Relaxed structures from a DFT study of these cases:
- bulk polar (Pca21) Hf0.5Zr0.5O2; ordered alloy, stress-free
- bulk bcc Mo; stress-free
- a shorted capacitor of polar (Pca21) Hf0.5Zr0.5O2 (001) between Mo(110) electrodes; 8 cation planes thick, ordered alloy, bcc Mo strained to fit the film, abrupt single-domain model

They can include metastable forms, forms that only their symmetry keeps from distorting, and reference structures, such as a clean host or a free molecule. Many lattices were held, and may come from another functional. Learned potentials proposed many of the starting structures, and made any amorphous part.

A periodic stack of film and electrode (24 Hf, 55 Mo, 95 O and 24 Zr atoms), relaxed in r2SCAN+rVV10 with its third lattice vector free:
198
Lattice="5.2453 0 0 0.0046 15.1053 0 1.4563 2.5428 31.6039" pbc="T T T"
O 3.405 6.025 0.616
O 1.259 1.367 0.691
O 3.408 11.034 0.711
O 0.751 11.594 0.738
O 0.859 6.595 0.831
O 1.466 3.899 0.989
O 4.136 3.708 1.105
O 4.027 8.592 1.146
O 3.945 13.637 1.131
O 1.377 9.063 1.162
O 1.31 13.999 1.158
O 4.004 1.164 1.39
Hf 0.296 2.633 2.17
Zr 2.58 14.996 2.318
Zr 2.803 5.006 2.39
Zr 2.771 10.011 2.425
Hf 5.326 12.655 2.383
Hf 0.178 7.677 2.459
O 4.541 5.924 3.148
O 1.93 6.662 3.19
O 1.905 11.724 3.155
O 1.655 1.462 3.265
O 4.475 11.1 3.312
O 3.89 3.39 3.588
O 1.247 3.964 3.575
O 3.85 8.646 3.698
O 1.199 9.036 3.711
O 1.08 14 3.696
O 3.786 13.981 3.679
Hf 5.086 4.896 4.918
Zr 2.472 12.626 4.933
Zr 2.44 2.573 4.953
Zr 2.459 7.611 4.988
Hf 5.068 9.968 5.01
Hf 5.138 14.909 5.123
O 3.37 0.876 5.595
O 3.331 5.874 5.616
O 0.7 1.552 5.71
O 0.686 6.591 5.667
O 3.322 10.953 5.72
O 0.735 11.648 5.725
O 4.04 3.545 6.189
O 1.386 3.939 6.176
O 4.035 8.578 6.243
O 1.387 8.975 6.244
O 4.064 13.579 6.248
O 1.435 14 6.241
Hf 5.421 2.59 7.491
Zr 2.806 4.921 7.483
Hf 5.426 7.601 7.504
Zr 2.792 9.942 7.534
Hf 5.451 12.616 7.548
Zr 2.819 15.01 7.529
O 4.598 0.849 8.148
O 1.959 1.625 8.141
O 1.955 6.648 8.144
O 4.569 5.897 8.174
O 4.572 10.939 8.235
O 1.942 11.652 8.245
O 3.877 3.534 8.737
O 1.236 3.964 8.734
O 3.877 8.573 8.776
O 1.23 8.974 8.773
O 3.889 13.61 8.769
O 1.251 14.022 8.767
Zr 2.455 2.577 10.033
Hf 5.078 4.906 10.019
Zr 2.462 7.585 10.044
Hf 5.099 9.93 10.045
Hf 5.095 14.98 10.038
Zr 2.489 12.645 10.07
O 0.668 1.616 10.649
O 3.3 15.922 10.621
O 3.301 5.856 10.655
O 0.663 6.641 10.671
O 3.363 10.926 10.758
O 0.716 11.627 10.775
O 4.016 3.53 11.276
O 1.369 3.969 11.275
O 4.041 8.574 11.308
O 1.395 8.982 11.308
O 4.05 13.6 11.303
O 1.398 14.019 11.288
Hf 5.431 2.598 12.544
Zr 2.806 4.907 12.568
Hf 5.433 7.599 12.559
Zr 2.815 9.932 12.573
Hf 5.46 12.652 12.576
Zr 2.817 15.028 12.559
O 1.992 1.684 13.086
O 4.604 5.865 13.148
O 1.984 6.695 13.118
O 4.647 15.92 13.101
O 1.979 11.669 13.236
O 4.527 11.009 13.454
O 3.896 3.508 13.809
O 1.245 3.985 13.816
O 3.903 8.58 13.84
O 3.946 13.615 13.817
O 1.295 14.017 13.797
O 1.26 9.004 13.857
Hf 5.085 15.023 15.029
Zr 2.412 2.61 15.09
Hf 5.036 4.901 15.075
Zr 2.421 7.523 15.081
Hf 5.097 9.865 15.131
Zr 2.592 12.643 15.067
O 5.86 1.665 15.526
O 3.204 5.765 15.525
O 3.24 15.904 15.464
O 5.839 6.67 15.629
O 1.032 11.463 15.757
O 1.383 13.931 16.225
O 3.913 8.566 16.341
O 3.799 11.178 16.288
O 3.934 3.493 16.369
O 1.225 4.018 16.384
O 4.022 13.704 16.411
O 1.33 8.911 16.47
Hf 5.464 12.544 17.35
Zr 2.722 15.113 17.507
Hf 5.371 2.581 17.564
Hf 5.316 7.619 17.633
Zr 2.767 4.734 17.663
Zr 2.78 9.844 17.664
O 2.044 1.899 17.792
O 4.62 15.86 17.896
O 4.11 6.12 18.021
O 1.47 6.276 18.378
O 1.697 11.419 18.372
O 1.166 13.97 18.637
Mo 2.033 2.22 19.96
Mo 5.949 10.265 20.012
Mo 4.757 15.896 20.014
Mo 4.359 3.509 20.139
Mo 1.442 4.877 20.116
Mo 4.027 6.246 20.146
Mo 1.323 7.618 20.11
Mo 3.7 8.955 20.132
Mo 3.045 11.759 20.115
Mo 5.283 13.095 20.263
Mo 2.441 14.493 20.262
Mo 5.861 2.803 22.226
Mo 2.079 9.69 22.25
Mo 3.455 16.569 22.233
Mo 2.979 4.184 22.262
Mo 5.403 5.566 22.268
Mo 2.547 6.923 22.279
Mo 4.961 8.294 22.278
Mo 4.476 11.028 22.261
Mo 1.579 12.381 22.268
Mo 3.953 13.805 22.285
Mo 1.065 15.212 22.256
Mo 2.045 2.146 24.425
Mo 4.423 3.502 24.445
Mo 1.562 4.842 24.449
Mo 1.13 7.617 24.44
Mo 5.875 10.346 24.448
Mo 3.023 11.73 24.442
Mo 5.397 13.106 24.442
Mo 2.506 14.487 24.44
Mo 4.893 15.881 24.426
Mo 3.968 6.225 24.452
Mo 3.495 8.983 24.453
Mo 2.508 6.879 26.595
Mo 4.889 8.266 26.626
Mo 4.432 11.073 26.64
Mo 3.948 13.786 26.594
Mo 6.364 15.172 26.592
Mo 3.49 16.531 26.594
Mo 5.849 2.821 26.659
Mo 3.003 4.189 26.664
Mo 5.393 5.511 26.669
Mo 2.06 9.71 26.65
Mo 1.556 12.41 26.672
Mo 3.58 8.965 28.635
Mo 2.161 17.24 28.633
Mo 6.378 7.623 28.692
Mo 5.334 13.192 28.721
Mo 4.88 15.741 28.67
Mo 3.84 6.115 28.838
Mo 2.997 11.873 28.831
Mo 2.448 14.464 28.84
Mo 4.492 3.373 28.929
Mo 5.864 10.231 28.88
Mo 1.379 4.726 28.971
O 2.826 7.627 30.056
O 5.571 6.324 30.178
O 4.844 11.772 30.227
O 2.084 10.892 30.436
O 2.137 16.016 30.372
O 4.726 16.95 30.479
Zr 3.866 15.181 31.445
Zr 4.27 5.047 31.506
Hf 6.594 7.647 31.547
Zr 3.902 10.223 31.471
Hf 6.514 12.54 31.509
Hf 6.527 17.542 31.456
